Relaxed crystal structures

Ag2CuPTe4 (I-4), relaxed in r2SCAN+rVV10:
{"group": "I-4", "cell": {"a": 6.273, "c": 11.466}, "sites": [["Ag", "2a", 0, 0, 0], ["Ag", "2c", 0, 0.5, 0.25], ["Cu", "2b", 0, 0, 0.5], ["P", "2d", 0, 0.5, 0.75], ["Te", "8g", 0.2169, 0.2558, 0.6222]]}
